Relaxed structures: Fm-3m NaCl(110) on P4/nmm BaHI(001)

6 cells of NaCl(110) on 6 of BaHI(001), with [1-1-1] along [100]; the film is strained by +4.0% and −1.9% in the plane and −0.3% along its normal. The learned potential PET-MAD placed the film on the substrate, for up to three pairs of terminations. DFT then relaxed up to 6 Å on each side of the interface, with the rest of the substrate held and the rest of the film rigid, and the same atoms of each slab alone.

The interface (36 Ba, 60 Cl, 36 H, 36 I and 60 Na atoms), relaxed in r2SCAN+rVV10:
228
Lattice="9.4294 0 0 0 14.144 0 0 0 56" pbc="T T F"
I 2.357 0 7.422
I 7.072 0 7.422
I 2.357 4.715 7.422
I 7.072 4.715 7.422
I 2.357 9.429 7.422
I 7.072 9.429 7.422
Ba 0 2.358 8.833
Ba 4.714 2.358 8.833
Ba 0 7.073 8.833
Ba 4.714 7.073 8.833
Ba 0 11.787 8.833
Ba 4.714 11.787 8.833
H 0 -0.001 10.132
H 4.715 -0.001 10.132
H 2.351 2.355 10.133
H 7.066 2.355 10.133
H 0 4.714 10.132
H 4.715 4.714 10.132
H 2.351 7.069 10.133
H 7.066 7.069 10.133
H 0 9.429 10.132
H 4.715 9.429 10.132
H 2.351 11.784 10.133
H 7.066 11.784 10.133
Ba 2.353 0.002 11.457
Ba 7.067 0.002 11.457
Ba 2.353 4.716 11.457
Ba 7.067 4.716 11.457
Ba 2.353 9.431 11.457
Ba 7.067 9.431 11.457
I 0 2.357 12.726
I 4.715 2.357 12.726
I 0 7.072 12.726
I 4.715 7.072 12.726
I 0 11.787 12.726
I 4.715 11.787 12.726
I 2.357 0 15.168
I 7.072 0 15.168
I 2.357 4.715 15.168
I 7.072 4.715 15.168
I 2.357 9.429 15.168
I 7.072 9.429 15.168
Ba 0 2.357 16.465
Ba 4.715 2.357 16.465
Ba 0 7.072 16.465
Ba 4.715 7.072 16.465
Ba 0 11.787 16.465
Ba 4.715 11.787 16.465
H 0 0 17.797
H 4.715 0 17.797
H 2.357 2.357 17.797
H 7.072 2.357 17.797
H 0 4.715 17.797
H 4.715 4.715 17.797
H 2.357 7.072 17.797
H 7.072 7.072 17.797
H 0 9.429 17.797
H 4.715 9.429 17.797
H 2.357 11.787 17.797
H 7.072 11.787 17.797
Ba 2.357 0 19.129
Ba 7.072 0 19.129
Ba 2.357 4.715 19.129
Ba 7.072 4.715 19.129
Ba 2.357 9.429 19.129
Ba 7.072 9.429 19.129
I 0 2.357 20.426
I 4.715 2.357 20.426
I 0 7.072 20.426
I 4.715 7.072 20.426
I 0 11.787 20.426
I 4.715 11.787 20.426
I 2.357 0 22.868
I 7.072 0 22.868
I 2.357 4.715 22.868
I 7.072 4.715 22.868
I 2.357 9.429 22.868
I 7.072 9.429 22.868
Ba 4.713 7.072 24.05
Ba -0.001 7.072 24.148
Ba 4.729 2.303 24.241
Ba 9.415 2.321 24.173
Ba 0.013 11.822 24.174
Ba 4.697 11.84 24.242
H 9.427 4.695 25.409
H 4.706 4.764 25.443
H 2.42 7.06 25.421
H 7.005 7.084 25.42
H -0.001 9.447 25.41
H 4.717 9.378 25.443
H 2.308 2.326 25.53
H 7.117 2.324 25.507
H 2.307 11.819 25.509
H 7.117 11.817 25.526
H 4.715 0.001 25.55
H 9.427 0 25.64
Ba 2.358 4.731 26.68
Ba 7.048 4.76 26.739
Ba 2.375 9.385 26.743
Ba 7.066 9.412 26.679
Ba 2.307 0.048 27.07
Ba 7.114 14.097 27.061
I 9.426 7.07 27.914
I 4.763 2.381 27.983
I 4.665 11.764 27.981
I 9.343 2.588 28.204
I 0.07 11.56 28.198
I 4.709 7.072 28.308
Cl 2.012 0.554 30.389
Cl 7.386 13.57 30.432
Cl 7.719 5.904 31.007
Cl 1.667 8.263 31.009
Na 5.921 1.53 31.051
Na 9.239 3.764 31.055
Na 0.145 10.407 31.057
Na 3.469 12.618 31.055
Cl 4.524 3.785 31.193
Na 3.162 6.056 31.156
Na 6.224 8.107 31.157
Cl 4.859 10.371 31.192
Na 9.412 0.008 32.417
Cl 7.85 2.367 32.837
Cl 1.537 11.796 32.843
Na 6.336 11.872 32.833
Na 3.063 2.307 32.859
Cl 1.494 4.712 32.887
Na 9.407 7.084 32.864
Cl 7.892 9.453 32.886
Cl 4.688 0.012 32.955
Na 6.241 4.755 32.993
Na 3.145 9.408 32.997
Cl 4.692 7.08 33.083
Cl 1.493 1.174 34.762
Cl 7.891 12.992 34.764
Na 6.295 1.17 34.881
Cl 4.684 3.504 34.906
Na 9.39 3.533 34.89
Na 3.103 5.863 34.926
Cl 7.853 5.912 34.891
Cl 1.531 8.252 34.893
Na 6.28 8.306 34.924
Na 9.421 10.633 34.891
Cl 4.703 10.663 34.904
Na 3.091 12.992 34.883
Cl 4.693 0.01 36.84
Na 9.407 0.01 36.84
Na 3.121 2.367 36.84
Cl 7.836 2.367 36.84
Cl 1.55 4.725 36.84
Na 6.264 4.725 36.84
Cl 4.693 7.082 36.84
Na 9.407 7.082 36.84
Na 3.121 9.439 36.84
Cl 7.836 9.439 36.84
Cl 1.55 11.797 36.84
Na 6.264 11.797 36.84
Cl 1.55 1.189 38.797
Na 6.264 1.189 38.797
Cl 4.693 3.546 38.797
Na 9.407 3.546 38.797
Na 3.121 5.903 38.797
Cl 7.836 5.903 38.797
Cl 1.55 8.261 38.797
Na 6.264 8.261 38.797
Cl 4.693 10.618 38.797
Na 9.407 10.618 38.797
Na 3.121 12.975 38.797
Cl 7.836 12.975 38.797
Cl 4.693 0.01 40.754
Na 9.407 0.01 40.754
Na 3.121 2.367 40.754
Cl 7.836 2.367 40.754
Cl 1.55 4.725 40.754
Na 6.264 4.725 40.754
Cl 4.693 7.082 40.754
Na 9.407 7.082 40.754
Na 3.121 9.439 40.754
Cl 7.836 9.439 40.754
Cl 1.55 11.797 40.754
Na 6.264 11.797 40.754
Cl 1.55 1.189 42.712
Na 6.264 1.189 42.712
Cl 4.693 3.546 42.712
Na 9.407 3.546 42.712
Na 3.121 5.903 42.712
Cl 7.836 5.903 42.712
Cl 1.55 8.261 42.712
Na 6.264 8.261 42.712
Cl 4.693 10.618 42.712
Na 9.407 10.618 42.712
Na 3.121 12.975 42.712
Cl 7.836 12.975 42.712
Na 9.405 0.009 44.638
Na 3.119 2.366 44.638
Na 6.262 4.723 44.638
Na 9.405 7.081 44.638
Na 3.119 9.438 44.638
Na 6.262 11.795 44.638
Cl 4.695 0.009 44.685
Cl 7.838 2.366 44.685
Cl 1.552 4.724 44.685
Cl 4.695 7.081 44.685
Cl 7.838 9.438 44.685
Cl 1.552 11.796 44.685
Cl 1.553 1.186 46.609
Cl 4.696 3.543 46.609
Cl 7.839 5.901 46.609
Cl 1.553 8.258 46.609
Cl 4.696 10.615 46.609
Cl 7.839 12.973 46.609
Na 6.272 1.189 46.698
Na 9.415 3.546 46.698
Na 3.129 5.903 46.698
Na 6.272 8.261 46.698
Na 9.415 10.618 46.698
Na 3.129 12.975 46.698
Na 9.406 0.006 48.41
Na 3.119 2.364 48.41
Na 6.263 4.721 48.41
Na 9.406 7.078 48.41
Na 3.119 9.435 48.41
Na 6.263 11.793 48.41
Cl 4.702 0.008 48.601
Cl 7.845 2.365 48.601
Cl 1.558 4.722 48.601
Cl 4.702 7.08 48.601
Cl 7.845 9.437 48.601
Cl 1.558 11.794 48.601

The strained slab of Fm-3m NaCl(110) alone (60 Cl and 60 Na atoms), relaxed in r2SCAN+rVV10:
120
Lattice="9.4294 0 0 0 14.144 0 0 0 30.72" pbc="T T F"
Cl 1.552 1.189 6.535
Cl 4.698 3.547 6.534
Cl 7.842 5.901 6.532
Cl 1.555 8.257 6.534
Cl 4.695 10.615 6.533
Cl 7.845 12.969 6.531
Na 6.262 1.187 6.719
Na 9.405 3.549 6.723
Na 3.115 5.901 6.723
Na 6.261 8.263 6.723
Na 9.41 10.611 6.718
Na 3.115 12.98 6.722
Na 9.405 0.008 8.434
Na 3.126 2.365 8.437
Na 6.267 4.726 8.427
Na 9.411 7.084 8.432
Na 3.125 9.441 8.432
Na 6.265 11.795 8.431
Cl 4.696 0.008 8.526
Cl 7.838 2.364 8.527
Cl 1.551 4.725 8.531
Cl 4.695 7.079 8.528
Cl 7.838 9.438 8.527
Cl 1.55 11.798 8.529
Cl 1.554 1.191 10.455
Na 6.26 1.192 10.506
Cl 4.7 3.541 10.46
Na 9.404 3.544 10.502
Na 3.126 5.9 10.502
Cl 7.838 5.905 10.457
Cl 1.552 8.265 10.455
Na 6.265 8.262 10.502
Cl 4.696 10.617 10.456
Na 9.408 10.615 10.502
Na 3.121 12.973 10.504
Cl 7.835 12.978 10.46
Cl 4.693 0.01 12.428
Na 9.407 0.01 12.428
Na 3.121 2.367 12.428
Cl 7.836 2.367 12.428
Cl 1.55 4.725 12.428
Na 6.264 4.725 12.428
Cl 4.693 7.082 12.428
Na 9.407 7.082 12.428
Na 3.121 9.439 12.428
Cl 7.836 9.439 12.428
Cl 1.55 11.797 12.428
Na 6.264 11.797 12.428
Cl 1.55 1.189 14.385
Na 6.264 1.189 14.385
Cl 4.693 3.546 14.385
Na 9.407 3.546 14.385
Na 3.121 5.903 14.385
Cl 7.836 5.903 14.385
Cl 1.55 8.261 14.385
Na 6.264 8.261 14.385
Cl 4.693 10.618 14.385
Na 9.407 10.618 14.385
Na 3.121 12.975 14.385
Cl 7.836 12.975 14.385
Cl 4.693 0.01 16.343
Na 9.407 0.01 16.343
Na 3.121 2.367 16.343
Cl 7.836 2.367 16.343
Cl 1.55 4.725 16.343
Na 6.264 4.725 16.343
Cl 4.693 7.082 16.343
Na 9.407 7.082 16.343
Na 3.121 9.439 16.343
Cl 7.836 9.439 16.343
Cl 1.55 11.797 16.343
Na 6.264 11.797 16.343
Cl 1.55 1.189 18.3
Na 6.264 1.189 18.3
Cl 4.693 3.546 18.3
Na 9.407 3.546 18.3
Na 3.121 5.903 18.3
Cl 7.836 5.903 18.3
Cl 1.55 8.261 18.3
Na 6.264 8.261 18.3
Cl 4.693 10.618 18.3
Na 9.407 10.618 18.3
Na 3.121 12.975 18.3
Cl 7.836 12.975 18.3
Na 9.405 0.009 20.227
Na 3.119 2.366 20.227
Na 6.262 4.723 20.227
Na 9.405 7.081 20.227
Na 3.119 9.438 20.227
Na 6.262 11.795 20.227
Cl 4.695 0.009 20.274
Cl 7.838 2.366 20.274
Cl 1.552 4.724 20.274
Cl 4.695 7.081 20.274
Cl 7.838 9.438 20.274
Cl 1.552 11.796 20.274
Cl 1.553 1.186 22.197
Cl 4.696 3.543 22.197
Cl 7.839 5.901 22.197
Cl 1.553 8.258 22.197
Cl 4.696 10.615 22.197
Cl 7.839 12.973 22.197
Na 6.272 1.189 22.286
Na 9.415 3.546 22.286
Na 3.129 5.903 22.286
Na 6.272 8.261 22.286
Na 9.415 10.618 22.286
Na 3.129 12.975 22.286
Na 9.406 0.006 23.998
Na 3.119 2.364 23.998
Na 6.263 4.721 23.998
Na 9.406 7.078 23.998
Na 3.119 9.435 23.998
Na 6.263 11.793 23.998
Cl 4.702 0.008 24.189
Cl 7.845 2.365 24.189
Cl 1.558 4.722 24.189
Cl 4.702 7.08 24.189
Cl 7.845 9.437 24.189
Cl 1.558 11.794 24.189
